Relaxed structures from a DFT study of SiF4 adsorbed on Si-terminated tetragonal MoSi2(112)

They can include metastable forms and reference structures, such as a clean host or a free molecule. Learned potentials proposed many of the starting structures, and made any amorphous part.

A slab (F4Mo24Si61), relaxed in rev-vdW-DF2 with the first 48 atoms held:
89
Lattice="12.8556 0 0 -3.222 9.6417 0 0 0 27.5" pbc="T T F"
Si 3.178 3.18 6
Si 9.606 3.18 6
Si -0.039 6.394 6
Si 6.389 6.394 6
Si 3.172 9.608 6
Si 9.6 9.608 6
Si 5.609 2.397 6.673
Si 12.036 2.397 6.673
Si 2.392 5.611 6.673
Si 8.82 5.611 6.673
Si -0.825 8.825 6.673
Si 5.603 8.825 6.673
Mo 1.581 1.583 7.321
Mo 8.009 1.583 7.321
Mo 4.793 4.797 7.321
Mo 11.22 4.797 7.321
Mo 1.576 8.011 7.321
Mo 8.004 8.011 7.321
Si 3.982 0.769 7.968
Si 10.41 0.769 7.968
Si 0.765 3.983 7.968
Si 7.193 3.983 7.968
Si 3.977 7.197 7.968
Si 10.404 7.197 7.968
Si 3.196 3.199 8.641
Si 9.624 3.199 8.641
Si -0.02 6.413 8.641
Si 6.407 6.413 8.641
Si 3.191 9.627 8.641
Si 9.619 9.627 8.641
Mo 5.597 2.385 9.289
Mo 12.024 2.385 9.289
Mo 2.38 5.599 9.289
Mo 8.808 5.599 9.289
Mo -0.836 8.813 9.289
Mo 5.591 8.813 9.289
Si 1.57 1.571 9.937
Si 7.997 1.571 9.937
Si 4.781 4.785 9.937
Si 11.209 4.785 9.937
Si 1.564 7.999 9.937
Si 7.992 7.999 9.937
Si 4 0.787 10.609
Si 10.428 0.787 10.609
Si 0.784 4.001 10.609
Si 7.212 4.001 10.609
Si 3.995 7.215 10.609
Si 10.423 7.215 10.609
Mo 3.189 3.189 11.263
Mo 9.616 3.189 11.261
Mo -0.028 6.403 11.26
Mo 6.4 6.403 11.262
Mo 3.183 9.617 11.262
Mo 9.611 9.617 11.262
Si 12.035 2.405 11.847
Si 5.609 2.404 11.851
Si 2.392 5.618 11.851
Si 8.82 5.617 11.851
Si -0.825 8.831 11.851
Si 5.604 8.831 11.85
Si 1.593 1.57 12.728
Si 8.02 1.571 12.731
Si 4.803 4.785 12.73
Si 11.229 4.783 12.733
Si 1.588 7.999 12.73
Si 8.014 7.998 12.73
Mo 4.025 0.809 13.167
Mo 10.453 0.808 13.167
Mo 0.808 4.023 13.168
Mo 7.236 4.022 13.167
Mo -2.408 7.235 13.167
Mo 4.02 7.237 13.167
Si 3.221 3.149 13.862
Si 9.65 3.149 13.859
Si 0.007 6.365 13.852
Si 6.434 6.365 13.86
Si 3.216 9.579 13.861
Si 9.646 9.573 13.86
Si -0.593 2.29 14.317
Si 5.822 2.304 14.327
Si 2.613 5.512 14.328
Si 9.039 5.512 14.328
Si -0.602 8.724 14.327
Si 5.817 8.731 14.326
F 11.225 4.081 17.19
F -0.192 6.217 17.208
F 0.927 3.915 17.488
Si -0.355 4.769 17.807
F -0.533 4.875 19.367

A slab (F4Mo24Si61), relaxed in rev-vdW-DF2 with the first 48 atoms held:
89
Lattice="12.8556 0 0 -3.222 9.6417 0 0 0 27.5" pbc="T T F"
Si 3.178 3.18 6
Si 9.606 3.18 6
Si -0.039 6.394 6
Si 6.389 6.394 6
Si 3.172 9.608 6
Si 9.6 9.608 6
Si 5.609 2.397 6.673
Si 12.036 2.397 6.673
Si 2.392 5.611 6.673
Si 8.82 5.611 6.673
Si -0.825 8.825 6.673
Si 5.603 8.825 6.673
Mo 1.581 1.583 7.321
Mo 8.009 1.583 7.321
Mo 4.793 4.797 7.321
Mo 11.22 4.797 7.321
Mo 1.576 8.011 7.321
Mo 8.004 8.011 7.321
Si 3.982 0.769 7.968
Si 10.41 0.769 7.968
Si 0.765 3.983 7.968
Si 7.193 3.983 7.968
Si 3.977 7.197 7.968
Si 10.404 7.197 7.968
Si 3.196 3.199 8.641
Si 9.624 3.199 8.641
Si -0.02 6.413 8.641
Si 6.407 6.413 8.641
Si 3.191 9.627 8.641
Si 9.619 9.627 8.641
Mo 5.597 2.385 9.289
Mo 12.024 2.385 9.289
Mo 2.38 5.599 9.289
Mo 8.808 5.599 9.289
Mo -0.836 8.813 9.289
Mo 5.591 8.813 9.289
Si 1.57 1.571 9.937
Si 7.997 1.571 9.937
Si 4.781 4.785 9.937
Si 11.209 4.785 9.937
Si 1.564 7.999 9.937
Si 7.992 7.999 9.937
Si 4 0.787 10.609
Si 10.428 0.787 10.609
Si 0.784 4.001 10.609
Si 7.212 4.001 10.609
Si 3.995 7.215 10.609
Si 10.423 7.215 10.609
Mo 3.188 3.189 11.262
Mo 9.617 3.189 11.261
Mo -0.028 6.403 11.262
Mo 6.4 6.403 11.262
Mo 3.183 9.617 11.263
Mo 9.611 9.617 11.263
Si 12.036 2.404 11.849
Si 5.602 8.833 11.846
Si 5.609 2.403 11.851
Si 2.392 5.617 11.85
Si 8.82 5.617 11.852
Si -0.824 8.831 11.851
Si 1.593 1.57 12.729
Si 8.019 1.571 12.733
Si 4.803 4.784 12.729
Si 11.232 4.786 12.729
Si 1.587 7.999 12.731
Si 8.016 7.997 12.726
Mo 4.025 0.808 13.167
Mo 10.453 0.808 13.166
Mo 0.809 4.023 13.167
Mo 7.236 4.022 13.166
Mo -2.409 7.236 13.168
Mo 4.02 7.236 13.166
Si 3.222 3.151 13.86
Si 9.65 3.15 13.857
Si 0.005 6.365 13.86
Si 6.434 6.358 13.861
Si 3.217 9.577 13.862
Si 9.642 9.576 13.862
Si -0.598 2.298 14.322
Si 5.825 2.301 14.328
Si 2.607 5.517 14.326
Si 9.039 5.51 14.33
Si -0.611 8.732 14.328
Si 5.83 8.717 14.312
F 8.702 2.164 16.975
F 10.958 0.98 17.381
F 5.528 9.314 17.63
Si 9.451 1.07 17.825
F 9.385 1.469 19.345

A slab (F4Mo24Si61), relaxed in rev-vdW-DF2 with the first 48 atoms held:
89
Lattice="12.8556 0 0 -3.222 9.6417 0 0 0 27.5" pbc="T T F"
Si 3.178 3.18 6
Si 9.606 3.18 6
Si -0.039 6.394 6
Si 6.389 6.394 6
Si 3.172 9.608 6
Si 9.6 9.608 6
Si 5.609 2.397 6.673
Si 12.036 2.397 6.673
Si 2.392 5.611 6.673
Si 8.82 5.611 6.673
Si -0.825 8.825 6.673
Si 5.603 8.825 6.673
Mo 1.581 1.583 7.321
Mo 8.009 1.583 7.321
Mo 4.793 4.797 7.321
Mo 11.22 4.797 7.321
Mo 1.576 8.011 7.321
Mo 8.004 8.011 7.321
Si 3.982 0.769 7.968
Si 10.41 0.769 7.968
Si 0.765 3.983 7.968
Si 7.193 3.983 7.968
Si 3.977 7.197 7.968
Si 10.404 7.197 7.968
Si 3.196 3.199 8.641
Si 9.624 3.199 8.641
Si -0.02 6.413 8.641
Si 6.407 6.413 8.641
Si 3.191 9.627 8.641
Si 9.619 9.627 8.641
Mo 5.597 2.385 9.289
Mo 12.024 2.385 9.289
Mo 2.38 5.599 9.289
Mo 8.808 5.599 9.289
Mo -0.836 8.813 9.289
Mo 5.591 8.813 9.289
Si 1.57 1.571 9.937
Si 7.997 1.571 9.937
Si 4.781 4.785 9.937
Si 11.209 4.785 9.937
Si 1.564 7.999 9.937
Si 7.992 7.999 9.937
Si 4 0.787 10.609
Si 10.428 0.787 10.609
Si 0.784 4.001 10.609
Si 7.212 4.001 10.609
Si 3.995 7.215 10.609
Si 10.423 7.215 10.609
Mo 3.189 3.189 11.262
Mo 9.617 3.189 11.262
Mo -0.028 6.403 11.263
Mo 6.399 6.403 11.261
Mo 3.183 9.617 11.262
Mo 9.611 9.617 11.259
Si 8.819 5.619 11.848
Si 5.609 2.404 11.85
Si 12.036 2.404 11.85
Si 2.392 5.618 11.851
Si -0.825 8.832 11.851
Si 5.603 8.832 11.851
Si 1.593 1.571 12.731
Si 8.02 1.57 12.73
Si 4.803 4.785 12.731
Si 11.232 4.784 12.728
Si 1.587 7.998 12.73
Si 8.013 7.997 12.732
Mo 4.025 0.809 13.167
Mo 10.453 0.808 13.167
Mo 0.808 4.023 13.167
Mo 7.237 4.022 13.167
Mo -2.409 7.237 13.168
Mo 4.02 7.237 13.168
Si 9.651 3.146 13.86
Si 3.222 3.151 13.861
Si 0.004 6.363 13.862
Si 6.434 6.363 13.859
Si 3.217 9.579 13.86
Si 9.646 9.58 13.851
Si -0.598 2.298 14.327
Si 5.823 2.303 14.327
Si 2.606 5.517 14.327
Si 9.044 5.506 14.319
Si -0.602 8.726 14.327
Si 5.823 8.726 14.328
F 8.054 7.421 17.174
F 9.545 9.52 17.227
F -2.249 7.187 17.471
Si 9.346 8.067 17.803
F 9.171 8.152 19.364

A slab (F4Mo24Si61), relaxed in rev-vdW-DF2 with the first 48 atoms held:
89
Lattice="12.8556 0 0 -3.222 9.6417 0 0 0 27.5" pbc="T T F"
Si 3.178 3.18 6
Si 9.606 3.18 6
Si -0.039 6.394 6
Si 6.389 6.394 6
Si 3.172 9.608 6
Si 9.6 9.608 6
Si 5.609 2.397 6.673
Si 12.036 2.397 6.673
Si 2.392 5.611 6.673
Si 8.82 5.611 6.673
Si -0.825 8.825 6.673
Si 5.603 8.825 6.673
Mo 1.581 1.583 7.321
Mo 8.009 1.583 7.321
Mo 4.793 4.797 7.321
Mo 11.22 4.797 7.321
Mo 1.576 8.011 7.321
Mo 8.004 8.011 7.321
Si 3.982 0.769 7.968
Si 10.41 0.769 7.968
Si 0.765 3.983 7.968
Si 7.193 3.983 7.968
Si 3.977 7.197 7.968
Si 10.404 7.197 7.968
Si 3.196 3.199 8.641
Si 9.624 3.199 8.641
Si -0.02 6.413 8.641
Si 6.407 6.413 8.641
Si 3.191 9.627 8.641
Si 9.619 9.627 8.641
Mo 5.597 2.385 9.289
Mo 12.024 2.385 9.289
Mo 2.38 5.599 9.289
Mo 8.808 5.599 9.289
Mo -0.836 8.813 9.289
Mo 5.591 8.813 9.289
Si 1.57 1.571 9.937
Si 7.997 1.571 9.937
Si 4.781 4.785 9.937
Si 11.209 4.785 9.937
Si 1.564 7.999 9.937
Si 7.992 7.999 9.937
Si 4 0.787 10.609
Si 10.428 0.787 10.609
Si 0.784 4.001 10.609
Si 7.212 4.001 10.609
Si 3.995 7.215 10.609
Si 10.423 7.215 10.609
Mo 3.188 3.189 11.263
Mo 9.616 3.189 11.261
Mo -0.028 6.403 11.26
Mo 6.4 6.403 11.262
Mo 3.183 9.617 11.262
Mo 9.611 9.617 11.262
Si 12.035 2.405 11.848
Si 5.609 2.404 11.851
Si 2.392 5.618 11.851
Si 8.82 5.617 11.851
Si -0.825 8.831 11.85
Si 5.604 8.831 11.85
Si 1.593 1.57 12.728
Si 8.02 1.571 12.731
Si 4.803 4.785 12.73
Si 11.229 4.783 12.733
Si 1.588 7.999 12.73
Si 8.014 7.998 12.73
Mo 4.025 0.809 13.167
Mo 10.453 0.808 13.167
Mo 0.808 4.023 13.168
Mo 7.236 4.023 13.167
Mo -2.408 7.236 13.167
Mo 4.02 7.237 13.167
Si 3.22 3.149 13.862
Si 9.65 3.149 13.859
Si 0.007 6.366 13.852
Si 6.434 6.365 13.86
Si 3.216 9.579 13.861
Si 9.645 9.573 13.86
Si -0.594 2.292 14.318
Si 5.822 2.304 14.327
Si 2.612 5.513 14.328
Si 9.039 5.512 14.328
Si -0.604 8.726 14.326
Si 5.817 8.731 14.327
F 11.198 4.151 17.166
F -0.239 6.299 17.224
F 0.9 4.004 17.473
Si -0.392 4.841 17.8
F -0.576 4.92 19.361

A slab (F4Mo24Si61), relaxed in rev-vdW-DF2 with the first 48 atoms held:
89
Lattice="12.8556 0 0 -3.222 9.6417 0 0 0 27.5" pbc="T T F"
Si 3.178 3.18 6
Si 9.606 3.18 6
Si -0.039 6.394 6
Si 6.389 6.394 6
Si 3.172 9.608 6
Si 9.6 9.608 6
Si 5.609 2.397 6.673
Si 12.036 2.397 6.673
Si 2.392 5.611 6.673
Si 8.82 5.611 6.673
Si -0.825 8.825 6.673
Si 5.603 8.825 6.673
Mo 1.581 1.583 7.321
Mo 8.009 1.583 7.321
Mo 4.793 4.797 7.321
Mo 11.22 4.797 7.321
Mo 1.576 8.011 7.321
Mo 8.004 8.011 7.321
Si 3.982 0.769 7.968
Si 10.41 0.769 7.968
Si 0.765 3.983 7.968
Si 7.193 3.983 7.968
Si 3.977 7.197 7.968
Si 10.404 7.197 7.968
Si 3.196 3.199 8.641
Si 9.624 3.199 8.641
Si -0.02 6.413 8.641
Si 6.407 6.413 8.641
Si 3.191 9.627 8.641
Si 9.619 9.627 8.641
Mo 5.597 2.385 9.289
Mo 12.024 2.385 9.289
Mo 2.38 5.599 9.289
Mo 8.808 5.599 9.289
Mo -0.836 8.813 9.289
Mo 5.591 8.813 9.289
Si 1.57 1.571 9.937
Si 7.997 1.571 9.937
Si 4.781 4.785 9.937
Si 11.209 4.785 9.937
Si 1.564 7.999 9.937
Si 7.992 7.999 9.937
Si 4 0.787 10.609
Si 10.428 0.787 10.609
Si 0.784 4.001 10.609
Si 7.212 4.001 10.609
Si 3.995 7.215 10.609
Si 10.423 7.215 10.609
Mo 3.189 3.189 11.262
Mo 9.616 3.189 11.263
Mo -0.028 6.403 11.262
Mo 6.4 6.403 11.261
Mo 3.184 9.617 11.263
Mo 9.611 9.617 11.262
Si 5.607 2.406 11.846
Si 8.819 5.618 11.849
Si 12.037 2.403 11.851
Si 2.392 5.617 11.851
Si -0.825 8.831 11.85
Si 5.603 8.831 11.852
Si 1.592 1.571 12.731
Si 8.021 1.57 12.726
Si 4.802 4.785 12.733
Si 11.232 4.784 12.73
Si 1.586 7.998 12.729
Si 8.015 8 12.729
Mo 4.025 0.808 13.166
Mo 10.452 0.808 13.168
Mo 0.808 4.022 13.167
Mo 7.236 4.023 13.166
Mo -2.408 7.236 13.167
Mo 4.02 7.236 13.166
Si 3.222 3.149 13.863
Si 9.648 3.149 13.862
Si 0.005 6.365 13.86
Si 6.434 6.365 13.855
Si 3.217 9.573 13.861
Si 9.644 9.579 13.86
Si -0.608 2.305 14.328
Si 5.834 2.29 14.312
Si 2.606 5.517 14.329
Si 9.04 5.513 14.324
Si -0.611 8.732 14.326
Si 5.821 8.725 14.33
F 5.495 5.558 16.989
F 7.645 4.195 17.402
F 5.338 3.053 17.569
Si 6.14 4.386 17.82
F 6.072 4.744 19.351
